Relaxed structures from a DFT study of an O vacancy near the interface of amorphous HfO2 on amorphous InGa3Zn2O8

They can include metastable forms and reference structures, such as a clean host or a free molecule. Learned potentials proposed many of the starting structures, and made any amorphous part.

A periodic cell (Ga30Hf40In10O159Zn20), relaxed in HSE06:
259
Lattice="11 0 0 0 11 0 0 0 25.96" pbc="T T T"
O 5.133 3.498 0.149
O 6.249 8.524 0.211
O 0.566 1.276 0.282
O 4.27 0.057 0.646
Ga 1.775 9.34 0.643
Ga 0.652 4.542 0.69
O 4.378 5.971 0.747
O 8.323 10.51 0.819
O 0.187 8.307 0.947
O 3.46 8.571 0.902
Zn 4.445 1.944 1.016
O 10.239 5.869 0.999
In 9.265 2.444 1.144
Zn 7.102 0.995 1.512
O 7.089 5.574 1.615
O 1.753 5.692 1.726
Zn 6.849 7.601 1.84
Zn 5.492 4.373 2.022
Ga 4.596 9.777 2.046
In 9.885 9.852 1.972
O 1.23 10.402 2.038
Ga 1.061 1.326 2.106
O 2.86 2.016 2.201
O 0.549 3.358 2.229
Ga 0.497 6.935 2.337
O 8.72 7.798 2.332
O 10.167 0.997 2.526
In 3.429 6.747 2.518
O 5.762 2.313 2.619
Ga 8.787 5.712 2.552
O 6.226 10.588 2.617
O 8.98 3.841 2.842
Zn 2.508 3.8 2.86
O 5.168 7.963 2.932
O 1.804 8.037 3.074
O 4.12 4.843 3.39
Zn 4.136 1.319 3.634
Zn 7.466 2.823 3.636
O 10.496 6.024 3.602
O 3.673 10.345 3.555
Ga 10.907 4.182 3.834
Ga 1.861 9.841 3.778
O 9.974 9.685 4.051
O 1.263 0.701 4.229
O 8.016 6.11 4.282
Ga 6.756 10.577 4.342
In 8.921 7.962 4.543
In 10.141 0.784 4.625
O 1.686 4.33 4.607
O 8.008 0.94 4.84
Ga 5.406 7.821 4.771
O 3.367 6.815 4.904
O 6.993 8.857 4.88
O 10.291 2.949 5.063
O 3.659 2.23 5.23
O 6.658 3.55 5.181
Ga 3.314 4.975 5.207
Ga 7.184 5.205 5.598
O 1.613 9.262 5.558
O 5.774 0.277 5.769
O 5.802 6.374 5.791
In 1.971 1.398 6.043
Ga 2.699 7.955 6.143
Zn 5.08 2.999 6.211
O 4.5 8.653 6.338
O 9.712 7.922 6.474
O 10.807 0.343 6.636
Ga 7.344 1.058 6.639
Zn 0.011 9.343 6.677
Ga 10.476 3.447 6.806
O 3.979 4.536 6.897
Ga 4.724 10.377 6.974
O 3.048 0.061 7.346
O 7.956 5.206 7.294
O 10.55 5.19 7.282
O 1.075 2.708 7.356
Zn 5.62 7.255 7.45
O 6.315 2.278 7.553
O 9.116 2.404 7.588
Ga 9.141 6.624 7.63
O 2.036 7.394 7.743
O 8.265 10.808 7.722
Ga 9.836 0.729 8.18
O 7.385 7.651 8.229
Zn 0.937 5.865 8.31
O 5.784 10.405 8.453
In 7.678 3.595 8.66
O 0.476 9.751 8.655
Ga 4.185 4.662 8.809
Ga 7.431 9.434 8.791
O 4.537 6.659 8.937
Ga 2.23 10.354 8.856
Zn 5.499 1.446 9.142
Zn 1.79 2.651 9.058
O 3.792 2.847 9.181
O 10.206 6.896 9.232
Ga 2.849 7.392 9.463
O 6.014 4.63 9.559
O 2.382 5.434 9.624
O 3.465 9.184 9.569
O 1.985 0.77 9.97
O 9.898 0.991 10.02
Ga 10.741 8.685 9.991
O 7.173 2.051 10.082
O 8.947 9.339 10.074
In 6.339 6.641 10.172
O 6.416 8.861 10.438
O 8.862 4.162 10.453
O 1.358 7.809 10.614
Ga 9.56 5.866 10.687
Ga 4.836 9.838 10.709
O 4.876 0.649 10.761
O 1.106 3.14 10.777
Ga 8.305 0.935 10.997
Zn 0.49 0.441 11.098
In 3.385 1.966 11.187
O 8.153 6.872 11.154
Ga 1.855 4.781 11.424
Zn 7.25 3.472 11.553
Ga 7.953 8.823 11.625
O 3.552 3.991 11.708
O 10.985 5.333 11.697
O 0.104 9.592 11.824
O 5.139 6.652 11.879
In 10.284 3.138 12.011
O 7.69 10.688 12.188
O 4.506 9.316 12.409
O 8.386 2.091 12.488
Ga 4.749 5.04 12.524
Ga 1.164 8.029 12.486
O 0.037 1.287 12.806
O 2.133 6.315 12.825
O 2.881 0.944 12.92
O 6.239 4.088 12.989
Zn 5.731 8.034 13.198
O 1.316 3.741 13.33
O 7.625 8.267 13.325
O 10.624 7.416 13.415
Zn 10.435 10.401 13.446
Zn 3.453 10.201 13.638
O 9.738 4.189 13.792
Hf 0.274 5.524 13.863
Hf 7.452 0.772 14.07
Hf 1.612 1.958 14.055
O 2.131 8.6 14.063
O 4.32 5.229 14.372
Zn 8.953 7.512 14.488
O 5.78 1.998 14.705
Hf 3.209 6.916 14.706
O 8.963 10.653 14.696
Hf 5.736 3.985 15.046
O 4.963 7.909 14.981
O 0.568 10.733 15.045
O 8.528 2.105 15.303
O 6.158 10.583 15.277
O 1.697 5.668 15.358
O 3.101 2.444 15.459
O 3.333 10.55 15.543
O 7.333 5.014 15.611
O 10.103 5.926 15.607
O 0.482 2.141 15.728
Hf 9.158 4.064 15.775
Hf 9.995 0.814 16.067
Hf 4.63 0.962 16.08
O 7.996 7.903 16.12
Hf 1.6 9.434 16.176
Hf 6.193 8.82 16.436
O 2.762 7.663 16.614
O 0.04 8.067 16.72
O 10.998 4.077 17.008
Hf 1.876 2.971 17.104
O 5.426 3.911 17.054
Hf 0.703 6.161 17.062
O 10.142 10.333 17.448
O 5.925 1.132 17.609
O 5.535 7.097 17.563
O 8.503 4.213 17.693
Hf 9.164 8.459 17.719
O 9.567 1.77 17.836
Hf 6.895 5.517 17.801
O 3.508 1.855 17.861
O 7.517 9.656 17.917
O 2.148 10.112 17.908
O 2.197 4.793 18.007
O 4.982 9.602 17.974
O 1.086 1.794 18.527
Hf 3.75 7.978 18.455
O 8.285 6.797 18.639
Hf 5.258 2.759 18.802
Hf 10.144 3.577 18.858
O 10.809 5.731 18.898
O 1.72 7.47 18.996
Hf 10.074 0.338 19.217
Hf 6.4 10.883 19.221
Hf 2.646 0.512 19.311
O 6.266 4.575 19.456
O 10.162 8.448 19.546
O 6.916 2.001 19.739
O 3.865 6.323 19.686
Hf 1.774 5.563 19.918
O 4.588 0.901 19.97
O 3.269 9.357 20.105
O 8.376 10.743 20.127
O 8.94 4.505 20.195
O 0.774 10.754 20.188
O 9.934 2.01 20.334
O 0.739 3.858 20.342
Hf 9.474 6.505 20.413
O 4.252 3.437 20.498
Hf 1.039 8.733 20.484
Hf 7.493 3.426 21.033
O 6.136 9.773 20.988
O 2.328 1.622 21.165
Hf 4.633 5.329 21.321
O 0.418 6.795 21.253
O 8.03 7.687 21.272
Hf 0.481 2.243 21.563
O 2.617 5.537 21.783
Hf 8.113 9.602 21.807
Hf 4.358 9.089 21.904
O 6.545 4.925 22.012
O 5.226 7.21 22.03
Hf 4.12 2.044 22.068
O 10.252 9.423 22.064
O 2.253 8.449 22.172
O 6.209 2.138 22.361
O 9.056 5.723 22.373
O 4.222 0.029 22.605
O 8.781 2.849 22.558
Hf 7.224 6.64 22.936
O 0.386 3.467 23.127
O 4.198 3.933 23.056
Hf 1.574 6.734 23.106
O 0.386 0.912 23.262
O 8.437 0.03 23.455
O 7.179 8.652 23.455
Hf 7.433 1.815 23.82
Hf 9.591 4.369 23.8
Hf 10.854 10.012 23.816
O 4.324 9.005 24.046
O 3.103 1.755 24.134
O 0.59 8.172 24.21
O 0.122 5.778 24.288
O 3.084 6.43 24.413
O 5.783 6.017 24.506
Hf 3.798 10.882 24.633
Hf 1.148 2.246 24.693
O 8.462 6.248 24.722
O 7.889 3.541 24.788
O 6.245 0.485 24.871
Hf 3.923 4.567 24.934
O 9.418 9.106 24.956
O 1.883 10.248 24.983
Hf 7.449 9.837 25.114
Hf 10.154 7.206 25.354
Hf 4.641 7.492 25.371
O 10.451 3.492 25.582
O 2.12 3.892 25.572
Zn 7.065 5.045 25.707

A periodic cell (Ga30Hf40In10O159Zn20), relaxed in HSE06:
259
Lattice="11 0 0 0 11 0 0 0 25.96" pbc="T T T"
O 6.228 8.48 0.138
O 1.05 1.25 0.271
O 4.296 0.005 0.491
Ga 1.763 9.27 0.618
Ga 0.745 4.471 0.684
O 4.479 5.772 0.727
O 0.382 8.093 0.917
O 3.442 8.486 0.898
Zn 4.578 1.955 0.967
O 10.289 5.747 0.978
In 9.213 2.451 1.094
Zn 7.124 0.893 1.334
O 7.944 10.083 1.279
O 1.858 5.598 1.747
O 7.173 5.852 1.724
Zn 7.085 7.949 1.846
In 9.917 9.824 1.884
Ga 4.543 9.787 1.994
O 1.161 10.318 1.993
Ga 1.156 1.312 2.115
Zn 5.633 4.648 2.061
O 3.047 1.978 2.213
O 5.983 2.734 2.156
O 0.693 3.293 2.26
Ga 0.547 6.816 2.326
O 10.204 0.979 2.385
O 8.987 7.762 2.372
In 3.469 6.775 2.498
Ga 8.882 5.683 2.603
O 8.942 3.8 2.729
O 5.832 0.063 2.763
O 5.222 8.059 2.848
Zn 2.704 3.766 2.869
O 1.773 7.927 3.144
O 4.215 4.944 3.435
Zn 7.406 2.902 3.528
O 3.515 10.148 3.497
O 10.604 5.888 3.607
Zn 4.002 1.04 3.674
Ga 1.694 9.73 3.757
Ga 0.139 4.141 3.866
O 10.158 9.7 4.021
O 1.287 0.731 4.142
Ga 6.758 10.697 4.295
O 8.179 6.112 4.351
In 10.159 0.814 4.52
In 9.004 8.018 4.533
O 1.869 4.282 4.639
O 7.051 8.938 4.628
Ga 5.423 7.918 4.709
O 8.047 1 4.792
O 3.443 6.921 4.915
O 10.367 2.953 5.029
O 6.627 3.591 5.111
Ga 3.43 5.092 5.215
O 3.719 2.02 5.256
Ga 7.204 5.226 5.572
O 1.614 9.313 5.589
O 5.882 6.476 5.719
O 5.878 0.27 5.827
In 1.942 1.351 6.041
Zn 5.085 2.958 6.163
Ga 2.75 8.045 6.157
O 4.563 8.725 6.326
O 9.719 7.952 6.48
O 10.828 0.374 6.582
Ga 7.439 1.117 6.639
Zn 0.01 9.371 6.684
Ga 10.481 3.444 6.788
O 4.077 4.554 6.868
Ga 4.763 10.437 7.01
O 7.936 5.22 7.291
O 10.543 5.188 7.274
O 3.058 0.057 7.37
O 1.073 2.698 7.352
Zn 5.637 7.27 7.416
O 6.34 2.307 7.535
O 9.102 2.386 7.534
Ga 9.125 6.64 7.617
O 2.054 7.43 7.73
O 8.306 10.809 7.708
Ga 9.882 0.719 8.169
O 7.394 7.679 8.211
Zn 0.927 5.907 8.29
O 5.8 10.437 8.505
In 7.683 3.614 8.659
O 0.456 9.806 8.658
Ga 4.211 4.677 8.793
Ga 7.445 9.457 8.794
O 4.546 6.675 8.901
Ga 2.233 10.37 8.88
Zn 5.51 1.486 9.138
Zn 1.789 2.678 9.057
O 3.791 2.875 9.165
O 10.201 6.914 9.214
Ga 2.853 7.405 9.46
O 6.016 4.646 9.571
O 2.376 5.466 9.611
O 3.466 9.194 9.584
O 1.982 0.793 9.981
O 9.908 1.015 10.009
Ga 10.731 8.712 9.991
O 7.182 2.069 10.075
O 8.941 9.361 10.078
In 6.329 6.662 10.168
O 8.854 4.177 10.441
O 6.413 8.865 10.439
O 1.343 7.836 10.604
Ga 9.551 5.88 10.671
Ga 4.85 9.873 10.703
O 4.873 0.686 10.756
O 1.096 3.168 10.773
Ga 8.311 0.95 10.99
Zn 0.49 0.468 11.116
O 8.149 6.89 11.143
In 3.381 1.994 11.188
Ga 1.84 4.814 11.42
Zn 7.247 3.488 11.562
Ga 7.942 8.837 11.63
O 3.534 4.017 11.7
O 10.961 5.348 11.7
O 0.085 9.611 11.825
O 5.122 6.663 11.87
In 10.283 3.149 12.028
O 7.684 10.706 12.181
O 4.511 9.359 12.407
O 8.388 2.103 12.483
Ga 4.747 5.048 12.52
Ga 1.136 8.044 12.485
O 0.043 1.3 12.83
O 2.1 6.331 12.817
O 2.875 0.979 12.926
O 6.211 4.069 12.999
Zn 5.705 8.05 13.194
O 1.293 3.764 13.337
O 7.601 8.276 13.323
O 10.596 7.435 13.423
Zn 10.401 10.421 13.447
Zn 3.444 10.225 13.64
O 9.709 4.191 13.808
Hf 0.23 5.538 13.869
Hf 7.423 0.789 14.074
Hf 1.629 2 14.075
O 2.115 8.612 14.053
O 4.281 5.232 14.358
Zn 8.926 7.538 14.5
O 5.751 1.996 14.729
Hf 3.173 6.913 14.698
O 8.919 10.664 14.701
O 4.922 7.916 14.968
Hf 5.669 3.978 15.07
O 0.481 10.677 15.074
O 8.51 2.111 15.313
O 6.127 10.59 15.281
O 1.644 5.682 15.353
O 3.099 2.485 15.492
O 3.272 10.59 15.535
O 7.266 5.013 15.617
O 10.055 5.927 15.618
O 0.499 2.086 15.752
Hf 9.09 4.085 15.789
Hf 9.96 0.807 16.082
Hf 4.617 0.949 16.118
O 7.955 7.891 16.126
Hf 1.567 9.404 16.156
Hf 6.152 8.819 16.436
O 2.721 7.645 16.599
O 10.996 8.062 16.728
O 10.934 4.046 17.018
O 5.383 3.908 17.076
Hf 0.654 6.146 17.071
Hf 1.836 2.934 17.15
O 10.058 10.333 17.482
O 5.94 1.161 17.635
O 5.481 7.13 17.564
O 8.426 4.225 17.72
Hf 9.116 8.439 17.738
Hf 6.811 5.54 17.836
O 3.485 1.812 17.881
O 9.529 1.785 17.86
O 7.459 9.622 17.929
O 4.92 9.659 17.926
O 2.143 10.02 17.909
O 2.145 4.781 17.993
Hf 3.669 8.022 18.447
O 1.044 1.713 18.55
O 8.215 6.785 18.677
Hf 5.245 2.767 18.835
Hf 10.049 3.593 18.88
O 10.73 5.703 18.9
O 1.648 7.457 18.999
Hf 10.054 0.364 19.225
Hf 6.381 10.876 19.224
Hf 2.653 0.435 19.306
O 6.119 4.647 19.487
O 10.111 8.369 19.538
O 3.816 6.357 19.654
O 6.877 2.026 19.84
Hf 1.745 5.563 19.911
O 4.592 0.881 19.994
O 3.261 9.361 20.111
O 8.35 10.747 20.11
O 0.75 10.73 20.163
O 0.723 3.82 20.287
O 8.868 4.477 20.284
O 9.844 2.02 20.423
Hf 9.43 6.468 20.441
O 4.149 3.4 20.459
Hf 0.943 8.715 20.523
O 6.116 9.724 20.942
O 2.331 1.527 21.124
Hf 7.529 3.304 21.238
Hf 4.66 5.286 21.218
O 0.367 6.726 21.261
O 8.027 7.653 21.322
Hf 0.517 2.203 21.495
O 2.607 5.549 21.741
Hf 8.101 9.589 21.79
Hf 4.363 9.031 21.888
O 10.286 9.382 21.907
Hf 4.113 1.986 22.033
O 6.545 4.884 22.037
O 5.23 7.159 22.006
O 2.243 8.396 22.157
O 6.122 2.148 22.535
O 9.014 5.687 22.525
O 4.237 10.952 22.616
O 8.574 2.8 22.906
O 4.139 3.96 22.946
O 0.364 3.443 23.037
Hf 7.176 6.67 22.954
Hf 1.555 6.697 23.088
O 0.415 0.892 23.229
O 7.037 8.724 23.429
O 8.712 10.632 23.477
Hf 10.708 10.058 23.719
Hf 9.675 4.32 23.839
O 3.073 1.695 23.974
O 0.327 8.114 23.979
O 4.245 8.937 24.044
Hf 6.952 2.369 24.325
O 0.156 5.717 24.386
O 3.072 6.401 24.411
O 5.77 6.003 24.488
Hf 1.203 2.245 24.643
Hf 3.574 10.789 24.565
Hf 4.003 4.541 24.823
O 8.367 6.835 24.802
O 1.762 10.06 24.911
O 7.989 3.998 25.024
Hf 7.638 9.746 25.13
O 6.748 0.56 25.156
O 5.302 3.038 25.366
Hf 10.214 7.23 25.405
Hf 4.627 7.48 25.367
O 2.227 3.865 25.524
O 9.659 9.361 25.451
O 10.562 3.348 25.589
Zn 7.214 5.565 25.816
